Relaxed point defects in BaSrScAlPo5 (Cmc21)

Each is one defect in a periodic cell, named by the atoms that it adds and removes. Nearby atoms may have rearranged, and its site needn't be the most stable one. Unless it was free, the lattice is the bulk crystal's, which may come from another functional.

One interstitial H atom (Al6Ba6HPo30Sc6Sr6, charge +1), loosely relaxed in r2SCAN+rVV10:
55
Lattice="-6.6817 -10.1449 0 6.6817 -10.1449 0 0 0 14.1336" pbc="T T T"
Ba 0.003 -17.787 0.026
Ba -2.231 -7.676 0.001
Ba 2.229 -7.687 0.002
Po 0.014 -14.241 0.262
Po -2.201 -4.131 0.278
Po 2.224 -4.129 0.272
Po -2.225 -11.079 2.036
Po 2.24 -11.078 2.038
Po 0.011 -0.94 2.044
Sc -2.22 -14.256 2.264
Sc 2.245 -14.255 2.272
Sc 0.008 -4.117 2.277
Po -4.443 -7.032 2.636
Po -0.001 -7.046 2.634
Po 4.443 -7.032 2.628
Al -4.454 -11.398 3.646
Al 0.004 -11.401 3.638
Al 4.466 -11.399 3.648
Po 0.012 -14.03 4.422
Po -2.218 -3.888 4.433
Po 2.232 -3.894 4.417
Sr -0.004 -17.718 5.081
Sr -2.223 -7.551 5.131
Sr 2.22 -7.562 5.119
Po -4.454 -10.013 5.921
Po 0.001 -10.029 5.93
Po 4.455 -10.018 5.924
Ba -2.262 -12.585 6.998
Ba 2.25 -12.58 7.061
Ba 0.006 -2.454 7.076
Po -2.231 -16.155 7.294
Po 2.209 -16.169 7.301
Po 0.004 -6.011 7.327
H -0.38 -11.927 8.998
Po -0.013 -19.442 9.097
Po -2.232 -9.163 9.085
Po 2.217 -9.194 9.099
Sc -0.041 -16.468 9.212
Sc -2.225 -5.981 9.307
Sc 2.224 -6.007 9.324
Po -4.375 -13.223 9.72
Po 4.446 -13.21 9.736
Po 0.113 -13.39 9.936
Al -4.456 -8.86 10.692
Al 4.429 -8.902 10.716
Al -0.009 -8.839 10.703
Po -2.208 -16.398 11.435
Po 2.149 -16.332 11.417
Po -0.014 -6.212 11.478
Sr 0.029 -2.592 12.209
Sr -2.277 -12.676 12.36
Sr 2.339 -12.608 12.416
Po -4.484 -10.205 12.983
Po -0.01 -10.239 12.969
Po 4.531 -10.216 13.022

One interstitial H atom (Al6Ba6HPo30Sc6Sr6, charge -1), loosely relaxed in r2SCAN+rVV10:
55
Lattice="-6.6817 -10.1449 0 6.6817 -10.1449 0 0 0 14.1336" pbc="T T T"
Ba -2.221 -7.739 0.043
Ba 2.207 -7.741 0.044
Po -0.002 -14.211 0.223
Po -2.23 -4.124 0.238
Po 2.228 -4.123 0.241
Po -2.229 -11.094 2.014
Po 2.237 -11.096 2.013
Po 0.003 -0.947 2.014
Sc -2.213 -14.282 2.226
Sc 2.213 -14.283 2.224
Sc -0.001 -4.111 2.236
Po -4.514 -7.053 2.609
Po 4.503 -7.052 2.608
Po -0.005 -7.028 2.675
Al -4.454 -11.393 3.621
Al 0.002 -11.371 3.63
Al 4.456 -11.393 3.621
Po 0.001 -14.007 4.394
Po -2.253 -3.884 4.385
Po 2.253 -3.883 4.386
Sr -0.003 -17.636 5.22
Sr -2.278 -7.503 5.165
Sr 2.273 -7.502 5.163
Po -4.444 -10.011 5.893
Po 0.001 -9.983 5.897
Po 4.443 -10.011 5.894
Ba 0.001 -2.437 7.007
Ba -2.193 -12.585 7.118
Ba 2.194 -12.588 7.118
Po -0.001 -5.996 7.256
Po -2.194 -16.16 7.406
Po 2.194 -16.162 7.408
Po -0.01 -19.439 8.97
Po -2.238 -9.192 9.12
Po 2.225 -9.199 9.119
Sc -2.189 -6.014 9.258
Sc 2.19 -6.016 9.254
Po -4.486 -13.21 9.659
Po 4.493 -13.208 9.662
Sc 0 -16.501 9.771
Po 0.001 -13.417 9.751
Al -0.008 -8.864 10.696
Al -4.556 -8.792 10.687
Al 4.531 -8.797 10.684
H 0.014 -17.698 11.264
Po -2.521 -16.345 11.527
Po 2.522 -16.347 11.535
Po 0.001 -6.236 11.468
Sr -2.235 -12.704 12.134
Sr 2.235 -12.705 12.136
Sr 0.002 -2.601 12.178
Po -4.495 -10.243 12.931
Po 4.483 -10.243 12.931
Po -0.005 -10.278 12.964
Ba 0.008 -17.746 13.989
